Relaxed structures: P4/mmm NbIr(101) on Pnma GeSe(100)

5 cells of NbIr(101) on 4 of GeSe(100), with [1-2-1] along [010]; the film is strained by +2.4% and −1.2% in the plane and −0.5% along its normal. The learned potential PET-MAD placed the film on the substrate, for up to three pairs of terminations. DFT then relaxed up to 6 Å on each side of the interface, with the rest of the substrate held and the rest of the film rigid, and the same atoms of each slab alone.

The interface (40 Ge, 30 Ir, 30 Nb and 40 Se atoms), relaxed in r2SCAN+rVV10:
140
Lattice="-7.5709 0 0 -3.7854 -9.1422 0 0 0 51.84" pbc="T T F"
Ge -8.523 -6.323 6.754
Ge -4.737 -6.323 6.754
Ge -4.737 -1.752 6.754
Ge -0.952 -1.752 6.754
Se -6.628 -4.606 6.966
Se -2.842 -4.606 6.966
Se -6.628 -0.035 6.966
Se -2.842 -0.035 6.966
Se -8.519 -6.88 9.226
Se -4.734 -6.88 9.226
Se -8.519 -2.309 9.226
Se -4.734 -2.309 9.226
Ge -10.412 -8.59 9.442
Ge -6.627 -8.59 9.442
Ge -6.627 -4.019 9.442
Ge -2.841 -4.019 9.442
Ge -8.517 -5.103 12.27
Ge -4.732 -5.103 12.27
Ge -4.732 -0.531 12.27
Ge -0.946 -0.531 12.27
Se -6.624 -6.805 12.538
Se -2.839 -6.805 12.538
Se -6.624 -2.234 12.538
Se -2.839 -2.234 12.538
Se -8.517 -9.091 14.766
Se -4.732 -9.091 14.766
Se -8.517 -4.519 14.766
Se -4.732 -4.519 14.766
Ge -10.41 -7.388 15.034
Ge -6.625 -7.388 15.034
Ge -6.624 -2.817 15.034
Ge -2.839 -2.817 15.034
Ge -8.517 -6.325 17.722
Ge -4.732 -6.325 17.722
Ge -4.732 -1.754 17.722
Ge -0.946 -1.754 17.722
Se -6.625 -4.623 17.99
Se -2.839 -4.623 17.99
Se -6.624 -0.052 17.99
Se -2.839 -0.052 17.99
Se -8.517 -6.908 20.218
Se -4.732 -6.908 20.218
Se -8.517 -2.337 20.218
Se -4.732 -2.337 20.218
Ge -10.41 -8.611 20.486
Ge -6.625 -8.611 20.486
Ge -6.625 -4.04 20.486
Ge -2.839 -4.04 20.486
Ge -8.517 -5.103 23.174
Ge -4.732 -5.103 23.174
Ge -4.732 -0.531 23.174
Ge -0.946 -0.531 23.174
Se -6.624 -6.805 23.442
Se -2.839 -6.805 23.442
Se -6.624 -2.234 23.442
Se -2.839 -2.234 23.442
Se -8.517 -9.091 25.67
Se -4.732 -9.091 25.67
Se -8.517 -4.519 25.67
Se -4.732 -4.519 25.67
Ge -10.41 -7.388 25.938
Ge -6.625 -7.388 25.938
Ge -6.624 -2.817 25.938
Ge -2.839 -2.817 25.938
Ge -4.823 -5.883 28.024
Ge -8.562 -5.981 28.539
Ge -4.702 -1.712 28.598
Se -2.899 -4.37 28.815
Se -6.658 -4.35 28.771
Ge -0.946 -1.719 28.916
Se -6.656 -9.132 28.976
Se -6.575 -0.109 28.988
Se -4.586 -7.434 31.042
Se -8.609 -6.149 31.226
Ge -7.318 -8.289 31.345
Se -4.595 -2.231 31.26
Ge -5.547 -5.143 31.493
Ge -3.16 -4.201 31.476
Ge -9.878 -8.701 31.588
Se -8.285 -2.271 31.602
Nb -3.314 -6.234 33.208
Nb -8.672 -4.351 33.262
Nb -6.38 -2.528 33.316
Nb -5.585 -7.979 33.389
Nb -4.115 -0.736 33.38
Ir -1.533 -1.488 33.838
Ir -10.538 -8.939 33.889
Ir -8.264 -7.052 33.852
Ir -6.029 -5.215 33.856
Ir -3.787 -3.434 33.914
Ir -4.455 -7.132 35.698
Ir -9.763 -5.315 35.679
Ir -7.485 -3.485 35.707
Ir -5.226 -1.651 35.748
Ir -6.715 -8.99 35.768
Nb -9.343 -8.057 36.027
Nb -7.104 -6.238 36.036
Nb -2.511 -2.608 36.008
Nb -4.804 -4.432 36.058
Nb -7.836 -0.766 36.056
Nb -5.168 -8.602 38.206
Ir -7.816 -7.686 38.207
Nb -2.897 -6.773 38.206
Ir -5.545 -5.858 38.207
Nb -8.196 -4.945 38.206
Ir -3.274 -4.029 38.207
Nb -5.925 -3.116 38.206
Ir -1.003 -2.201 38.207
Nb -3.654 -1.288 38.206
Ir -6.302 -0.373 38.207
Nb -8.51 -9.137 40.488
Ir -3.588 -8.222 40.489
Nb -6.239 -7.308 40.488
Ir -8.887 -6.393 40.489
Nb -3.968 -5.48 40.488
Ir -6.616 -4.565 40.489
Nb -1.696 -3.652 40.488
Ir -4.345 -2.736 40.489
Nb -6.996 -1.823 40.488
Ir -2.074 -0.908 40.489
Nb -9.586 -7.89 42.686
Nb -7.314 -6.061 42.686
Nb -5.043 -4.233 42.686
Nb -2.772 -2.405 42.686
Nb -0.501 -0.576 42.686
Ir -6.901 -8.821 42.939
Ir -4.63 -6.993 42.939
Ir -2.359 -5.164 42.939
Ir -7.658 -3.336 42.939
Ir -5.387 -1.507 42.939
Ir -10.712 -8.796 44.929
Ir -8.441 -6.967 44.929
Ir -6.17 -5.139 44.929
Ir -3.899 -3.31 44.929
Ir -1.627 -1.482 44.929
Nb -5.795 -7.876 45.131
Nb -3.523 -6.047 45.131
Nb -8.823 -4.219 45.131
Nb -6.552 -2.391 45.131
Nb -4.28 -0.562 45.131

The strained slab of P4/mmm NbIr(101) alone (30 Ir and 30 Nb atoms), relaxed in r2SCAN+rVV10:
60
Lattice="-7.5709 0 0 -3.7854 -9.1422 0 0 0 25.6" pbc="T T F"
Nb -5.541 -8.065 6.949
Nb -3.284 -6.243 6.947
Nb -8.606 -4.427 6.949
Nb -6.333 -2.6 6.951
Nb -4.04 -0.76 6.951
Ir -10.471 -9.011 7.246
Ir -8.201 -7.183 7.247
Ir -5.942 -5.344 7.249
Ir -1.399 -1.685 7.248
Ir -3.679 -3.507 7.25
Ir -6.771 -8.925 9.217
Ir -4.501 -7.095 9.221
Ir -2.232 -5.265 9.221
Ir -7.531 -3.439 9.218
Ir -5.258 -1.612 9.216
Nb -9.391 -8.015 9.444
Nb -7.123 -6.188 9.445
Nb -4.85 -4.36 9.447
Nb -2.575 -2.53 9.447
Nb -0.303 -0.7 9.445
Nb -5.193 -8.568 11.66
Ir -7.842 -7.653 11.661
Nb -2.922 -6.74 11.66
Ir -5.571 -5.825 11.661
Nb -8.222 -4.912 11.66
Ir -3.299 -3.996 11.661
Nb -5.951 -3.083 11.66
Ir -1.028 -2.168 11.661
Nb -3.679 -1.255 11.66
Ir -6.328 -0.339 11.661
Nb -8.536 -9.104 13.942
Ir -3.613 -8.188 13.943
Nb -6.264 -7.275 13.942
Ir -8.913 -6.36 13.943
Nb -3.993 -5.447 13.942
Ir -6.642 -4.531 13.943
Nb -1.722 -3.618 13.942
Ir -4.37 -2.703 13.943
Nb -7.021 -1.79 13.942
Ir -2.099 -0.875 13.943
Nb -9.611 -7.857 16.14
Nb -7.34 -6.028 16.14
Nb -5.069 -4.2 16.14
Nb -2.797 -2.371 16.14
Nb -0.526 -0.543 16.14
Ir -6.927 -8.788 16.393
Ir -4.655 -6.959 16.393
Ir -2.384 -5.131 16.393
Ir -7.684 -3.303 16.393
Ir -5.413 -1.474 16.393
Ir -10.738 -8.762 18.383
Ir -8.467 -6.934 18.383
Ir -6.195 -5.106 18.383
Ir -3.924 -3.277 18.383
Ir -1.653 -1.449 18.383
Nb -5.82 -7.843 18.585
Nb -3.549 -6.014 18.585
Nb -8.848 -4.186 18.585
Nb -6.577 -2.357 18.585
Nb -4.306 -0.529 18.585
